Relaxed structures from a DFT study of interstitial As in ScAl7N8 (Cm)

They can include metastable forms and reference structures, such as a clean host or a free molecule. Learned potentials proposed many of the starting structures, and made any amorphous part.

A periodic cell (Al28AsN32Sc4, charge +4, net moment 1 μB), relaxed in DD-RSH-CAM:
65
Lattice="-5.0116 6.3218 5.4805 5.0116 6.3218 -5.4805 -5.0257 6.3218 -5.484" pbc="T T T"
Al 0.095 11.031 -8.152
N -0.641 9.514 -7.381
Al -2.524 9.477 -7.348
As -2.3 12.612 -7.162
N -0.438 12.727 -7.219
Sc -4.943 6.332 -5.467
N -2.784 6.347 -5.501
N -2.978 9.526 -5.463
Al -4.925 9.5 -5.403
Sc 0.019 9.458 -5.443
N 2.079 9.455 -5.413
Sc -5.017 12.647 -5.432
N -2.898 12.711 -5.436
Al -4.918 15.794 -5.411
N -2.987 15.804 -5.436
N 2.21 6.306 -5.316
Al -2.506 7.973 -4.468
Al 2.764 7.975 -4.548
N -5.568 10.972 -4.483
Al -2.409 11.089 -4.48
N -0.545 11.151 -4.482
N -5.57 14.327 -4.491
Al -2.41 14.264 -4.451
N -0.479 7.71 -4.412
N -5.438 8.002 -4.435
N -5.439 17.299 -4.443
Al 0.925 6.221 -3.97
N 1.715 4.646 -2.988
N 1.951 7.733 -2.709
N -2.993 7.929 -2.676
Al -4.889 8.001 -2.676
Al -4.974 11.056 -2.725
N -3.064 11.08 -2.693
Al 0.038 11.091 -2.718
N -3.085 14.224 -2.669
Al -4.992 14.267 -2.729
Al -0.178 4.585 -2.601
N -3.018 4.722 -2.644
Al -0.083 7.977 -2.576
Al -7.551 12.646 -2.013
N -0.54 6.294 -1.934
N -5.619 9.506 -1.879
N -0.585 12.635 -1.885
N -5.641 12.659 -1.927
Al -2.464 6.327 -1.79
Al -7.482 9.521 -1.791
Al -2.411 9.528 -1.802
N -0.495 9.536 -1.761
Al -2.486 12.648 -1.773
Al -2.459 3.102 -1.741
N -0.56 3.064 -1.716
Al -5.886 12.656 -0.137
N -2.962 6.315 0.049
N -2.891 9.462 -0.024
Al -4.886 6.351 0.147
Sc -4.946 9.531 0.051
Al -2.421 7.925 0.939
Al -2.245 10.925 0.873
Al -2.423 4.705 0.957
N -5.558 7.86 1.018
Al -7.539 11.026 1.025
N -5.592 11.248 1.039
N -3.081 4.703 2.747
N -3.092 7.918 2.728
Al -4.984 7.868 2.777

A periodic cell (Al28AsN32Sc4, charge +3), relaxed in DD-RSH-CAM:
65
Lattice="-5.0116 6.3218 5.4805 5.0116 6.3218 -5.4805 -5.0257 6.3218 -5.484" pbc="T T T"
Al 0.245 11.143 -8.166
N -0.611 9.48 -7.566
N -0.531 12.628 -7.354
Al -2.736 9.48 -7.269
Al -2.46 12.645 -7.342
Al -4.553 15.804 -5.667
N 1.901 6.348 -5.493
Al -0.049 6.425 -5.515
Sc -0.045 9.481 -5.529
N 2.022 9.482 -5.483
Al -0.05 12.538 -5.515
Sc -5.013 12.7 -5.467
N -2.911 12.655 -5.488
N -2.682 15.804 -5.524
Sc -5.014 18.905 -5.465
Al -5.02 9.482 -5.417
N -3.066 9.482 -5.444
Al 2.535 7.9 -4.567
N -5.613 7.942 -4.546
Al -2.484 7.9 -4.535
N -0.612 7.86 -4.513
N -5.613 11.021 -4.545
Al -2.484 11.063 -4.535
N -0.612 11.103 -4.513
Al -2.358 14.143 -4.515
N -5.239 14.474 -4.482
N -5.254 17.13 -4.483
As -6.337 15.796 -3.888
Al -4.963 7.913 -2.797
Al 0.029 7.896 -2.761
N 1.932 7.877 -2.759
Al -4.963 11.049 -2.797
Al 0.029 11.066 -2.761
N -2.924 4.747 -2.699
N 1.83 4.775 -2.672
N -3.071 7.914 -2.74
N -3.071 11.049 -2.74
Al -4.762 14.14 -2.683
N -2.92 14.215 -2.698
Al -0.068 4.793 -2.612
N -5.631 9.481 -2.104
Al -7.462 9.481 -2.03
N -0.625 6.385 -1.885
Al -7.473 12.639 -1.861
N -0.625 12.575 -1.883
N -5.543 12.656 -1.873
Al -2.386 3.16 -1.773
N -0.515 3.16 -1.781
Al -2.481 6.387 -1.808
Al -2.47 9.481 -1.82
N -0.484 9.481 -1.807
Al -2.479 12.574 -1.808
Sc -5.343 9.482 -0.143
N -3.251 9.483 -0.102
N -3.11 6.295 -0.011
N -7.924 12.629 -0.006
Al -2.477 4.742 0.914
Al -3.322 7.883 0.924
Al -3.317 11.082 0.921
N -5.404 7.763 0.997
Al -7.368 11.142 0.967
N -5.407 11.201 0.997
N -3.079 4.763 2.721
N -3.186 7.863 2.813
Al -5.084 7.847 2.871

A periodic cell (Al28AsN32Sc4, charge +2, net moment 1 μB), relaxed in DD-RSH-CAM:
65
Lattice="-5.0116 6.3218 5.4805 5.0116 6.3218 -5.4805 -5.0257 6.3218 -5.484" pbc="T T T"
Al 0.064 10.999 -8.129
N -0.646 9.428 -7.395
Al -2.531 9.418 -7.303
Al -2.452 12.615 -7.334
N -0.543 12.617 -7.319
Al -2.53 15.812 -7.311
Sc -0.007 9.395 -5.472
N 2.083 9.367 -5.471
Al -4.975 9.504 -5.497
N -3.068 9.461 -5.505
N -2.954 12.615 -5.507
Al 0.004 12.615 -5.473
Al -4.979 15.726 -5.503
N -3.076 15.767 -5.517
N 2.73 6.289 -4.894
Al -2.471 11.012 -4.666
Al -2.472 14.223 -4.672
N -0.74 7.803 -4.473
Al -2.654 7.958 -4.465
N -5.644 10.956 -4.544
N -0.602 11.104 -4.534
N -5.647 14.278 -4.544
N -5.389 8.049 -4.444
N -5.386 17.183 -4.444
Al 2.8 8.092 -4.313
N -3.104 14.243 -2.851
Al 0.009 7.849 -2.753
Al -5.065 11.017 -2.79
N -3.104 11.002 -2.835
Al 0.04 11.007 -2.786
Al -5.061 14.216 -2.789
Al 0.001 4.732 -2.748
N 1.929 4.679 -2.674
Al -4.945 7.912 -2.652
N 1.934 7.905 -2.681
N -3.082 4.68 -2.632
N -3.075 7.908 -2.639
Al -2.299 12.628 -2.456
Al -7.624 12.617 -1.989
N -0.542 12.617 -2.004
N -0.611 6.293 -1.943
N -5.655 9.483 -1.914
N -5.737 12.618 -1.917
Al -2.422 3.1 -1.823
N -0.531 3.123 -1.839
Al -2.49 6.294 -1.827
Al -2.42 9.488 -1.825
N -0.531 9.461 -1.847
As -3.602 12.56 -0.443
N -3.063 6.295 0
Sc 0.001 6.295 -0.02
Sc -5.024 9.514 0.013
N -2.928 9.549 0.009
N -7.928 12.612 -0.02
Al -5.99 12.596 0.02
Sc -0.1 12.618 0.018
Al -2.484 4.708 0.892
N -5.613 7.803 0.946
Al -2.485 7.88 0.894
Al -7.684 10.94 1.021
N -5.785 11.076 1.027
Al -2.207 10.811 1.183
N -3.104 4.692 2.689
Al -4.972 7.904 2.696
N -3.105 7.899 2.69

A periodic cell (Al28AsN32Sc4, charge +1, net moment 2 μB), relaxed in DD-RSH-CAM:
65
Lattice="-5.0116 6.3218 5.4805 5.0116 6.3218 -5.4805 -5.0257 6.3218 -5.484" pbc="T T T"
Al 0.058 10.99 -8.122
N -0.642 9.416 -7.386
Al -2.455 12.615 -7.355
Al -2.53 9.416 -7.316
N -0.548 12.614 -7.327
Al -2.529 15.812 -7.316
Sc 0.024 9.34 -5.467
N 2.119 9.395 -5.462
Al -4.979 9.514 -5.497
N -3.08 9.472 -5.526
Sc -5 12.614 -5.498
N -2.93 12.615 -5.523
Al -4.979 15.715 -5.497
N -3.08 15.758 -5.526
Al -0.987 6.293 -5.431
N 2.76 6.292 -4.892
Al -2.445 11.006 -4.679
Al -2.445 14.223 -4.679
N -0.572 11.083 -4.565
Al -2.703 7.97 -4.458
N -5.632 10.966 -4.533
N -5.632 14.262 -4.533
N -0.821 7.83 -4.428
N -5.364 8.058 -4.44
N -5.363 17.171 -4.44
Al 2.802 8.064 -4.34
N -3.084 10.983 -2.878
N -3.084 14.245 -2.878
Al -5.045 11.026 -2.777
Al 0.032 11.006 -2.8
Al -5.044 14.202 -2.776
Al -0.009 4.732 -2.748
N 1.927 4.675 -2.695
Al -0.008 7.854 -2.749
N 1.926 7.91 -2.695
N -3.092 4.68 -2.618
Al -4.955 7.917 -2.642
N -3.093 7.905 -2.618
Al -2.341 12.615 -2.4
Al -7.628 12.614 -1.981
N -0.558 12.614 -2.022
N -0.609 6.293 -1.93
N -5.653 9.492 -1.906
N -5.756 12.615 -1.923
Al -2.421 3.097 -1.822
N -0.531 3.12 -1.841
Al -2.492 6.293 -1.82
Al -2.421 9.488 -1.823
N -0.53 9.465 -1.841
As -3.66 12.605 -0.417
Al -4.996 6.293 -0.001
N -3.055 6.292 0.006
N -2.891 9.511 0.019
Sc -4.986 9.568 0.013
N -7.947 12.615 -0.02
Sc -0.124 12.615 0.015
Al -2.474 4.709 0.898
N -5.583 7.825 0.916
Al -2.473 7.875 0.898
Al -7.715 10.938 1.022
Al -2.206 10.842 1.142
N -5.833 11.078 1.053
N -3.111 4.693 2.691
Al -4.979 7.9 2.681
N -3.111 7.892 2.691

A periodic cell (Al28AsN32Sc4, net moment 1 μB), relaxed in DD-RSH-CAM:
65
Lattice="-5.0116 6.3218 5.4805 5.0116 6.3218 -5.4805 -5.0257 6.3218 -5.484" pbc="T T T"
Al 0.055 10.984 -8.117
N -0.644 9.406 -7.385
Al -2.462 12.614 -7.386
Al -2.534 9.405 -7.32
N -0.553 12.614 -7.333
Sc 0.029 9.314 -5.465
N 2.126 9.39 -5.461
Al -4.979 9.515 -5.498
N -3.084 9.469 -5.54
Sc -4.987 12.614 -5.497
N -2.92 12.614 -5.543
Al -4.98 15.714 -5.498
N -3.085 15.759 -5.541
Al -0.9 6.292 -5.378
N 2.831 6.292 -4.838
Al -2.433 11.001 -4.694
Al -2.432 14.227 -4.694
N -0.556 11.075 -4.584
Al -2.719 7.963 -4.46
N -5.637 10.97 -4.541
N -5.637 14.258 -4.542
N -0.859 7.861 -4.394
N -5.345 8.072 -4.431
N -5.344 17.157 -4.431
Al 2.806 8.04 -4.336
N -3.082 10.957 -2.929
N -3.082 14.272 -2.929
Al -5.029 11.029 -2.786
Al 0.018 11.022 -2.804
Al -5.029 14.2 -2.786
Al -0.018 4.719 -2.743
N 1.913 4.658 -2.689
Al -0.018 7.865 -2.743
N 1.913 7.927 -2.689
N -3.101 4.684 -2.605
Al -4.956 7.923 -2.637
N -3.101 7.901 -2.605
Al -2.417 12.614 -2.351
Al -7.6 12.614 -1.953
N -0.594 12.614 -2.033
N -0.607 6.292 -1.925
N -5.655 9.501 -1.904
N -5.734 12.614 -1.938
Al -2.427 3.089 -1.833
N -0.537 3.107 -1.836
Al -2.493 6.292 -1.817
Al -7.545 9.502 -1.84
Al -2.427 9.496 -1.833
N -0.537 9.478 -1.837
As -3.627 12.613 -0.416
Al -4.996 6.292 -0.011
N -3.056 6.292 0.006
N -2.886 9.517 0.019
Sc -4.982 9.593 0.016
N -7.929 12.614 -0.014
Sc -0.152 12.614 0.013
Al -2.479 4.708 0.899
N -5.567 7.832 0.896
Al -2.478 7.877 0.899
Al -7.731 10.943 1.021
Al -2.206 10.866 1.144
N -5.872 11.046 1.086
N -3.117 4.706 2.693
Al -4.993 7.885 2.676
N -3.117 7.879 2.693

A periodic cell (Al28AsN32Sc4, charge -1), relaxed in DD-RSH-CAM:
65
Lattice="-5.0116 6.3218 5.4805 5.0116 6.3218 -5.4805 -5.0257 6.3218 -5.484" pbc="T T T"
Al 0.064 11.008 -8.141
N -0.639 9.436 -7.389
Al -2.441 12.617 -7.341
N -0.533 12.619 -7.291
Al 2.586 9.244 -7.168
Al -2.521 9.41 -7.247
N 2.916 7.276 -6.044
N -2.928 6.317 -5.461
Sc 4.797 6.382 -5.519
Sc -0.004 9.402 -5.451
Sc -4.976 12.639 -5.477
N -2.923 12.632 -5.518
Al -4.982 15.769 -5.473
N -3.077 15.797 -5.485
Al -0.758 6.35 -5.441
Al -4.966 9.521 -5.42
N -3.071 9.489 -5.449
N 2.031 9.6 -5.383
As 1.592 6.137 -5.321
Al -2.451 11.055 -4.581
N -0.586 11.106 -4.55
Al -2.458 14.23 -4.627
N -5.585 11.008 -4.47
N -5.611 14.288 -4.519
N -5.493 17.258 -4.455
Al -2.674 7.944 -4.427
N -0.829 7.887 -4.402
Al 2.742 8.149 -4.44
N -5.397 8.081 -4.342
N -3.134 14.215 -2.9
Al 0.027 7.846 -2.754
N -3.043 11.039 -2.776
Al 0.08 10.985 -2.807
Al -5.027 14.205 -2.759
Al -0.015 4.715 -2.7
N 1.977 7.927 -2.681
Al -4.983 11.087 -2.691
N 1.926 4.641 -2.618
N -3.084 4.656 -2.615
Al -4.952 7.934 -2.596
N -3.086 7.896 -2.588
N -0.418 12.566 -2.109
Al -2.318 12.69 -2.119
N -0.602 6.294 -1.906
N -5.618 9.526 -1.852
Al -7.624 12.623 -1.892
N -5.744 12.659 -1.896
N -0.522 3.098 -1.781
Al -2.496 6.27 -1.795
Al -7.503 9.501 -1.8
Al -2.407 9.484 -1.789
N -0.508 9.457 -1.825
Al -4.994 6.305 0.034
N -3.045 6.301 0.043
N -2.886 9.364 0.041
Sc -4.949 9.575 0.046
N -5.587 7.849 0.931
Al -2.446 7.833 0.942
Al -2.442 4.774 0.967
Al -7.632 10.993 1.041
N -5.776 11.103 1.075
Al -2.299 10.722 1.165
N -3.061 4.698 2.742
Al -4.953 7.885 2.692
N -3.083 7.901 2.731

A periodic cell (Al28AsN32Sc4, charge -3), relaxed in DD-RSH-CAM:
65
Lattice="-5.0116 6.3218 5.4805 5.0116 6.3218 -5.4805 -5.0257 6.3218 -5.484" pbc="T T T"
N -1.294 12.613 -9.085
Al -0.09 11.186 -8.263
N -0.663 9.464 -7.466
Al -2.315 12.614 -7.484
Al -2.537 9.442 -7.353
Al -2.536 15.787 -7.352
Al 2.511 9.461 -7.326
N -0.4 12.614 -6.964
N -3.062 9.512 -5.561
N -2.936 12.614 -5.56
N -3.062 15.715 -5.561
Sc 0.009 9.399 -5.524
N 2.079 9.497 -5.477
Sc 4.803 6.293 -5.409
Al -2.449 11.041 -4.666
Al -2.448 14.188 -4.666
N -5.387 8.202 -4.634
N -5.611 11.025 -4.566
N -5.611 14.203 -4.566
N -5.381 17.027 -4.634
Al -2.722 7.938 -4.539
N -0.85 7.855 -4.519
N -0.583 11.058 -4.485
Al 2.777 7.941 -4.368
N -3.108 10.981 -2.886
N -3.108 14.247 -2.886
Al -0.06 4.742 -2.834
Al -5.102 7.721 -2.782
Al -0.059 7.843 -2.834
Al -5.037 11.016 -2.804
Al -5.037 14.213 -2.804
N 1.821 4.634 -2.694
N -3.177 4.71 -2.706
N -3.178 7.874 -2.708
N 1.822 7.951 -2.694
Al -0.004 10.993 -2.744
Al -2.438 12.614 -2.203
N -0.709 6.292 -2.007
N -5.674 9.443 -1.985
N -5.772 12.615 -1.982
N -0.581 12.615 -2.024
N -0.604 3.175 -1.893
N -0.604 9.41 -1.893
Al -7.638 12.614 -1.936
Al -2.612 6.292 -1.836
Al -2.501 9.445 -1.846
Al 0.052 3.283 -0.111
Sc 0.037 6.292 -0.117
Al 0.053 9.301 -0.112
N -7.994 12.615 -0.051
As -3.339 12.612 -0.126
N -2.93 9.41 0.004
Sc -5.001 9.509 -0.044
Al -5.724 12.614 -0.036
N -3.006 6.292 0.07
Al -4.925 6.293 0.205
Al -2.453 4.711 0.917
Al -2.453 7.874 0.917
Al -7.737 10.968 0.941
N -5.594 7.849 0.996
N -5.864 11.051 0.962
Al -2.232 10.965 1.112
N -3.131 4.698 2.712
Al -5.016 7.914 2.736
N -3.131 7.887 2.712

A periodic cell (Al28AsN32Sc4, charge -2, net moment 1 μB), relaxed in DD-RSH-CAM:
65
Lattice="-5.0116 6.3218 5.4805 5.0116 6.3218 -5.4805 -5.0257 6.3218 -5.484" pbc="T T T"
Al 0.024 10.992 -8.186
Al -2.415 12.613 -7.627
N -0.643 9.404 -7.408
Al -2.539 9.394 -7.325
N -0.475 12.613 -7.284
Sc -4.941 12.613 -5.575
N -2.89 12.612 -5.617
Sc 0.045 9.328 -5.48
N -3.069 9.49 -5.543
N 2.119 9.499 -5.471
Al -4.971 9.563 -5.542
Al -4.971 15.662 -5.542
N -3.069 15.735 -5.543
Sc 4.755 6.291 -5.402
Al -2.435 11.035 -4.696
Al -2.435 14.19 -4.696
N -5.612 11.021 -4.555
N -0.562 11.072 -4.569
N -5.612 14.204 -4.555
N -0.869 7.846 -4.459
Al -2.726 7.943 -4.509
N -5.353 8.165 -4.506
N -5.352 17.06 -4.506
Al 2.732 8.037 -4.369
N 3.213 6.291 -3.97
N -3.09 10.993 -2.905
N -3.09 14.233 -2.905
Al -0.059 4.709 -2.787
Al -0.058 7.873 -2.787
Al 0.012 11.02 -2.795
Al -5.025 11.051 -2.786
Al -5.025 14.175 -2.787
N 1.815 4.558 -2.68
N -3.118 4.678 -2.655
Al -4.987 7.912 -2.705
N -3.118 7.903 -2.655
N 1.815 8.024 -2.68
Al -2.424 12.613 -2.209
N -0.658 6.291 -1.975
N -0.574 12.613 -2.025
N -0.578 3.112 -1.862
N -5.654 9.5 -1.927
N -0.578 9.469 -1.862
Al -7.643 12.613 -1.926
N -5.774 12.613 -1.948
Al -2.458 3.094 -1.833
Al -2.542 6.29 -1.84
Al -7.55 9.51 -1.844
Al -2.458 9.487 -1.833
As -3.397 12.613 -0.15
Al -4.991 6.291 0.005
N -3.057 6.291 0.004
N -2.892 9.405 0.009
Sc -4.966 9.576 0.001
N -7.993 12.613 -0.025
Al -5.784 12.612 0.016
Al -2.46 4.742 0.902
N -5.573 7.831 0.912
Al -2.46 7.84 0.902
Al -7.739 10.961 0.971
N -5.881 11.057 1.022
Al -2.28 10.866 1.111
N -3.122 4.716 2.696
Al -5 7.883 2.685
N -3.122 7.865 2.696

A periodic cell (Al28AsN32Sc4, charge -5), relaxed in DD-RSH-CAM:
65
Lattice="-5.0116 6.3218 5.4805 5.0116 6.3218 -5.4805 -5.0257 6.3218 -5.484" pbc="T T T"
N -1.25 12.732 -9.11
Al -0.085 11.178 -8.294
N -0.631 9.443 -7.508
Al -2.287 12.61 -7.515
Al -2.504 9.422 -7.376
Al 2.471 9.417 -7.343
Al -2.537 15.79 -7.326
N -0.387 12.562 -6.997
N -2.9 9.445 -5.572
N -2.889 12.641 -5.588
Sc -0.069 9.415 -5.537
N 2.012 9.517 -5.486
N -3.065 15.736 -5.536
Sc 4.792 6.367 -5.416
N -5.354 8.334 -4.696
Al -2.475 11.036 -4.714
Al -2.458 14.185 -4.674
N -5.408 17.061 -4.657
N -5.628 14.195 -4.572
N -0.801 7.84 -4.503
Al -2.682 7.922 -4.545
N -0.598 11.069 -4.468
Al 2.816 8.023 -4.395
N -5.737 11.071 -4.396
N -3.129 10.968 -2.904
N -3.152 14.202 -2.914
N 1.919 4.603 -2.768
Al -5.098 7.765 -2.825
Al -0.051 7.867 -2.818
Al -5.058 14.178 -2.83
N -3.186 4.703 -2.714
N -3.193 7.88 -2.728
N 1.835 7.97 -2.703
Al -5.07 11.021 -2.747
Al -0.017 10.987 -2.732
Al -0.013 4.703 -2.552
Al -2.448 12.595 -2.24
N -0.704 3.002 -1.98
N -0.775 6.397 -2.02
N -0.601 12.585 -2.032
N -5.672 9.436 -1.913
Al -2.511 9.433 -1.866
N -0.615 9.426 -1.884
Al -7.626 12.607 -1.893
N -5.767 12.623 -1.891
Al -2.634 6.301 -1.84
Al 0.074 3.49 -0.213
Sc 0.055 6.16 -0.179
Al 0.036 9.294 -0.087
As -3.27 12.627 -0.128
N -2.936 9.384 -0.023
Sc -4.999 9.523 0.03
N -8.011 12.607 -0.022
Al -5.638 12.6 0.031
N -3.051 6.289 0.063
Al -4.952 6.275 0.176
Al -2.504 4.721 0.947
Al -2.444 7.843 0.902
N -5.599 7.819 0.96
Al -7.679 10.984 0.966
Al -2.23 10.915 1.05
N -5.816 11.069 1.052
Al -5.029 7.854 2.701
N -3.131 7.854 2.705
N -3.161 4.699 2.759

A periodic cell (Al28AsN32Sc4, charge -4, net moment 1 μB), relaxed in DD-RSH-CAM:
65
Lattice="-5.0116 6.3218 5.4805 5.0116 6.3218 -5.4805 -5.0257 6.3218 -5.484" pbc="T T T"
N -1.329 12.613 -9.101
Al -0.079 11.179 -8.245
N -0.668 9.463 -7.458
Al -2.328 12.614 -7.507
Al -2.538 9.447 -7.364
Al -2.538 15.781 -7.365
Al 2.517 9.445 -7.316
N -0.407 12.615 -6.978
N -3.061 9.524 -5.579
N -2.916 12.614 -5.566
N -3.06 15.705 -5.579
Sc 0.027 9.327 -5.523
N 2.113 9.486 -5.463
Sc 4.687 6.292 -5.448
Al -2.424 11.031 -4.684
Al -2.424 14.197 -4.684
N -5.294 8.213 -4.582
N -5.604 11.031 -4.553
N -5.604 14.197 -4.553
N -5.296 17.014 -4.583
N -0.91 7.848 -4.49
Al -2.804 7.934 -4.54
N -0.56 11.04 -4.513
Al 2.812 7.939 -4.383
N -3.093 10.978 -2.91
N -3.093 14.25 -2.91
Al -0.077 4.742 -2.829
Al -5.09 7.729 -2.764
Al -0.077 7.843 -2.829
Al -5.026 11.019 -2.776
Al -0.002 10.986 -2.765
Al -5.026 14.21 -2.777
N 1.807 4.634 -2.712
N -3.171 4.709 -2.671
N -3.171 7.876 -2.67
N 1.807 7.951 -2.712
Al -2.434 12.614 -2.219
N -0.581 12.614 -2.08
N -0.701 6.292 -1.983
N -5.68 9.443 -1.978
N -5.801 12.614 -1.993
N -0.6 3.167 -1.883
N -0.599 9.418 -1.883
Al -7.66 12.614 -1.932
Al -2.6 6.292 -1.822
Al -2.494 9.461 -1.835
As -3.372 12.615 -0.162
Al 0.059 3.286 -0.097
Sc 0.057 6.293 -0.097
Al 0.06 9.298 -0.097
N -8.018 12.614 -0.065
N -2.899 9.421 0.017
Sc -4.985 9.579 -0.042
Al -5.76 12.615 -0.03
N -3.002 6.292 0.078
Al -4.92 6.292 0.191
Al -2.446 4.708 0.923
Al -2.445 7.877 0.923
Al -7.814 10.973 0.941
N -5.572 7.867 0.968
N -5.921 11.059 0.99
Al -2.2 10.967 1.097
N -3.135 4.693 2.706
Al -5.013 7.921 2.716
N -3.135 7.891 2.706

A periodic cell (Al28AsN32Sc4, charge +4, atomic moments summing to 0.7 μB), relaxed in r2SCAN:
65
Lattice="-5.0116 6.3218 5.4805 5.0116 6.3218 -5.4805 -5.0257 6.3218 -5.484" pbc="T T T"
Al 0.101 11.031 -8.15
N -0.647 9.514 -7.388
Al -2.53 9.482 -7.349
As -2.303 12.608 -7.172
N -0.415 12.719 -7.217
Sc -4.946 6.331 -5.472
N -2.785 6.347 -5.504
N -2.977 9.526 -5.465
Al -4.921 9.497 -5.407
Sc 0.012 9.452 -5.447
N 2.076 9.456 -5.409
Sc -5.014 12.645 -5.429
N -2.894 12.714 -5.425
Al -4.915 15.796 -5.415
N -2.986 15.804 -5.438
N 2.203 6.306 -5.321
Al -2.505 7.971 -4.473
Al 2.762 7.972 -4.549
N -5.569 10.964 -4.479
Al -2.413 11.087 -4.484
N -0.547 11.156 -4.483
N -5.57 14.331 -4.487
N -0.482 7.707 -4.407
N -5.44 8.004 -4.431
Al -2.41 14.271 -4.446
N -5.439 17.295 -4.44
Al 0.923 6.22 -3.959
N 1.721 4.641 -2.984
N 1.938 7.764 -2.718
N -2.994 7.927 -2.678
Al -4.887 7.995 -2.673
Al -4.971 11.055 -2.72
N -3.063 11.079 -2.696
Al 0.04 11.092 -2.719
N -3.085 14.226 -2.667
Al -4.989 14.265 -2.724
Al -0.172 4.579 -2.595
N -3.013 4.721 -2.644
Al -0.087 7.984 -2.572
Al -7.553 12.646 -2.008
N -0.536 6.294 -1.936
N -5.621 9.502 -1.883
N -0.596 12.635 -1.894
N -5.638 12.658 -1.933
Al -2.457 6.328 -1.793
Al -7.484 9.521 -1.792
Al -2.416 9.526 -1.806
N -0.501 9.546 -1.758
Al -2.495 12.647 -1.771
Al -2.464 3.103 -1.737
N -0.565 3.055 -1.713
Al -5.883 12.655 -0.139
N -2.953 6.315 0.045
N -2.887 9.459 -0.025
Al -4.875 6.35 0.145
Sc -4.946 9.538 0.052
Al -2.42 7.923 0.94
Al -2.247 10.926 0.874
Al -2.423 4.706 0.956
N -5.558 7.854 1.017
Al -7.538 11.029 1.022
N -5.594 11.252 1.048
N -3.081 4.704 2.745
N -3.091 7.919 2.727
Al -4.981 7.869 2.777

A periodic cell (Al28AsN32Sc4, charge +4, atomic moments summing to 0.8 μB), relaxed in r2SCAN:
65
Lattice="-5.0116 6.3218 5.4805 5.0116 6.3218 -5.4805 -5.0257 6.3218 -5.484" pbc="T T T"
Al 0.018 11.022 -8.192
Al 2.479 9.482 -7.488
N -0.609 9.482 -7.357
Al -2.451 12.584 -7.251
Al -2.508 9.482 -7.245
N -0.545 12.543 -7.206
N -2.926 6.324 -5.462
N 2.041 6.303 -5.45
Sc 0.092 9.483 -5.46
N 2.259 9.484 -5.506
N -2.929 12.637 -5.454
Al 0.101 6.319 -5.403
Sc -4.988 6.351 -5.444
Sc -4.991 12.615 -5.445
N -2.937 15.803 -5.433
N -2.837 9.481 -5.309
Al -4.868 15.807 -5.339
Al -2.266 7.796 -4.576
Al -2.265 11.163 -4.571
Al 2.518 7.85 -4.464
Al -2.427 14.19 -4.531
N -5.571 14.303 -4.477
N -5.572 17.308 -4.475
N -0.429 7.815 -4.43
N -5.549 8.086 -4.422
N -5.542 10.878 -4.42
N -0.428 11.151 -4.43
Al -4.112 9.476 -3.933
N -3.208 7.911 -2.84
N -3.188 11.03 -2.818
N 1.936 4.73 -2.678
N -3.101 4.763 -2.747
Al 0.034 4.772 -2.727
Al 0.133 7.848 -2.67
N 2.03 7.87 -2.661
Al 0.138 11.125 -2.672
N -3.099 14.198 -2.746
Al -4.992 14.264 -2.713
Al -5.166 7.756 -2.584
Al -5.158 11.201 -2.581
N -5.547 9.479 -1.969
N -0.616 3.161 -1.938
N -0.625 6.336 -1.898
N -0.622 12.633 -1.896
Al -2.5 6.297 -1.836
Al -7.482 9.483 -1.802
Al -7.457 12.702 -1.775
Al -2.496 12.668 -1.83
As -2.307 9.475 -1.721
N -0.337 9.491 -1.732
N -5.551 12.739 -1.73
Al -0.829 3.161 -0.143
N -2.969 6.343 0.027
Sc -5.033 9.483 0.037
N -2.905 9.488 0.032
Al -4.91 6.324 0.078
Al -7.439 11.095 0.948
Al -2.49 4.796 1.014
N -5.56 7.796 0.994
Al -2.411 7.9 1.014
Al -2.412 11.069 1.017
N -5.561 11.169 0.993
N -2.977 4.773 2.816
Al -4.975 7.874 2.754
N -3.072 7.914 2.8
